Relaxed surfaces of CuFeMn2N (P4/mmm)

Miller indices refer to the conventional cell with roughly a = 3.9 Å, c = 3.8 Å. A slab's termination, or an adsorbate's site, needn't be the most stable one. Unless it was free, the lattice is the bulk crystal's, which may come from another functional.

A (100) slab (3 Cu, 3 Fe, 6 Mn and 3 N atoms, net moment 30.7 μB), relaxed in r2SCAN with the first 5 atoms held:
15
Lattice="3.7387 0 0 0 3.9508 0 0 0 24.1571" pbc="T T F"
Cu 0 0 11.091
Mn 1.869 1.975 11.091
Mn 1.869 0 13.066
Fe 0 1.975 13.066
N 1.869 1.975 13.066
Mn 1.869 1.975 7.017
Cu 0 0 7.398
Mn 1.869 0 9.106
Fe 0 1.975 9.066
N 1.869 1.975 9.137
Mn 1.869 1.975 15.047
Cu 0 0 15.074
Fe 0 1.975 16.876
Mn 1.869 0 17.046
N 1.869 1.975 17.09

A (001) slab (3 Cu, 3 Fe, 6 Mn and 3 N atoms, net moment 30.5 μB), relaxed in r2SCAN with the first 5 atoms held:
15
Lattice="3.9508 0 0 0 3.9508 0 0 0 23.6267" pbc="T T F"
Cu 0 0 10.879
Fe 1.975 1.975 10.879
Mn 1.975 0 12.748
Mn 0 1.975 12.748
N 1.975 1.975 12.748
Fe 1.975 1.975 7.07
Cu 0 0 7.275
Mn 1.975 0 9.005
Mn 0 1.975 9.005
N 1.975 1.975 9.028
Cu 0 0 14.634
Fe 1.975 1.975 14.61
Mn 1.975 0 16.347
Mn 0 1.975 16.347
N 1.975 1.975 16.573

A (111) slab (10 Cu, 10 Fe, 20 Mn and 10 N atoms, net moment 101 μB), relaxed in r2SCAN:
50
Lattice="5.5873 0 0 0 9.3343 0 0 0 25.4695" pbc="T T F"
N 0 9.023 7.261
Mn 1.394 8.221 8.141
Mn 4.193 8.221 8.141
Fe 0 1.215 8.177
Mn 1.463 3.608 8.168
Mn 4.125 3.608 8.168
Cu 2.794 1.245 8.429
Fe 2.794 5.802 8.373
Cu 0 5.884 8.448
N 0 2.761 9.282
N 2.794 7.435 9.34
Fe 0 4.308 10.434
Fe 2.794 8.97 10.44
Mn 1.388 1.987 10.481
Mn 4.2 1.987 10.481
Cu 2.794 4.304 10.497
Mn 1.4 6.679 10.522
Mn 4.188 6.679 10.522
Cu 0 8.968 10.518
N 2.794 1.14 11.598
N 0 5.809 11.615
Mn 1.397 0.312 12.735
Mn 4.19 0.312 12.735
Cu 0 2.644 12.711
Fe 2.794 2.65 12.716
Mn 1.397 4.979 12.735
Mn 4.19 4.979 12.735
Fe 0 7.308 12.753
Cu 2.794 7.314 12.758
N 2.794 4.149 13.855
N 0 8.819 13.872
Mn 1.394 3.279 14.948
Mn 4.193 3.279 14.948
Fe 0 0.988 15.029
Cu 2.794 0.99 14.952
Cu 0 5.654 14.972
Fe 2.794 5.65 15.036
Mn 1.406 7.971 14.988
Mn 4.181 7.971 14.988
N 0 2.523 16.13
N 2.794 7.197 16.188
Cu 2.794 4.074 17.021
Cu 0 8.713 17.041
Fe 0 4.156 17.097
Mn 1.399 1.737 17.328
Mn 4.188 1.737 17.328
Mn 1.331 6.35 17.301
Mn 4.256 6.35 17.301
Fe 2.794 8.743 17.293
N 2.794 0.935 18.208

A (102) slab (7 Cu, 7 Fe, 14 Mn and 7 N atoms, net moment 71.7 μB), relaxed in r2SCAN with the first 12 atoms held:
35
Lattice="3.9508 0 0 0 8.7415 0 0 0 26.1082" pbc="T T F"
Cu 0 3.198 11.364
Mn 1.975 7.569 11.364
Fe 1.975 1.412 12.209
Mn 0 5.783 12.209
N 1.975 5.783 12.209
Mn 1.975 3.998 13.054
Cu 0 8.368 13.054
Mn 0 2.212 13.899
N 1.975 2.212 13.899
Fe 1.975 6.583 13.899
Mn 1.975 0.426 14.744
Cu 0 4.797 14.744
Mn 0 7.821 7.039
N 1.975 7.677 7.116
Mn 1.975 5.975 8.029
Cu 0 1.4 8.296
N 1.975 4.127 8.68
Mn 0 4.111 8.781
Fe 1.975 8.597 8.753
Mn 1.975 2.42 9.624
Cu 0 6.689 9.648
N 1.975 0.623 10.499
Fe 1.975 4.947 10.499
Mn 0 0.61 10.619
Mn 0 7.406 15.53
Fe 1.975 3.025 15.62
N 1.975 7.378 15.569
Mn 1.975 5.572 16.339
Cu 0 1.197 16.428
Mn 0 3.824 17.278
N 1.975 3.817 17.426
Fe 1.975 7.973 17.432
Mn 1.975 1.799 17.896
Cu 0 6.438 17.905
Fe 1.975 5.319 18.751

A (001) slab (12 Cu, 12 Fe, 24 Mn and 12 N atoms, net moment 122.6 μB), relaxed in r2SCAN:
60
Lattice="3.9508 0 0 0 15.8033 0 0 0 25.4961" pbc="T T F"
Fe 1.975 10.731 7.075
Fe 1.975 13.584 7.193
Cu 0 15.219 7.262
Cu 0 12.107 7.371
N 1.975 1.976 8.847
N 1.975 5.882 8.752
Mn 1.975 0.024 8.865
Mn 0 1.934 8.944
Mn 0 5.896 8.929
Mn 1.975 7.852 8.883
Mn 0 9.904 8.935
N 1.975 9.865 8.857
Mn 1.975 3.929 9.051
N 1.975 13.846 9.138
Mn 1.975 11.867 9.262
Mn 0 13.843 9.256
Cu 0 3.928 10.804
Fe 1.975 5.932 10.776
Cu 0 7.869 10.761
Fe 1.975 9.82 10.808
Cu 0 0.065 10.921
Fe 1.975 1.884 10.863
Cu 0 11.816 10.955
Fe 1.975 13.924 10.98
Mn 1.975 7.901 12.621
Mn 1.975 3.937 12.713
Mn 0 5.919 12.716
N 1.975 5.926 12.669
Mn 0 9.871 12.723
N 1.975 9.863 12.705
Mn 0 1.97 12.773
N 1.975 1.962 12.791
Mn 1.975 11.839 12.783
Mn 0 13.82 12.78
N 1.975 13.827 12.827
Mn 1.975 -0.001 12.875
Cu 0 3.914 14.541
Fe 1.975 6.023 14.516
Cu 0 7.967 14.575
Fe 1.975 9.786 14.633
Fe 1.975 1.918 14.688
Cu 0 11.829 14.692
Fe 1.975 13.834 14.72
Cu 0 15.771 14.736
Mn 1.975 3.966 16.234
Mn 0 5.941 16.241
N 1.975 5.944 16.358
Mn 1.975 11.83 16.445
Mn 0 2.002 16.561
N 1.975 1.964 16.639
Mn 1.975 7.925 16.631
Mn 0 9.835 16.552
N 1.975 9.878 16.649
Mn 0 13.797 16.567
Mn 1.975 15.754 16.613
N 1.975 13.784 16.744
Cu 0 4.205 18.125
Cu 0 7.317 18.234
Fe 1.975 5.682 18.303
Fe 1.975 2.829 18.421
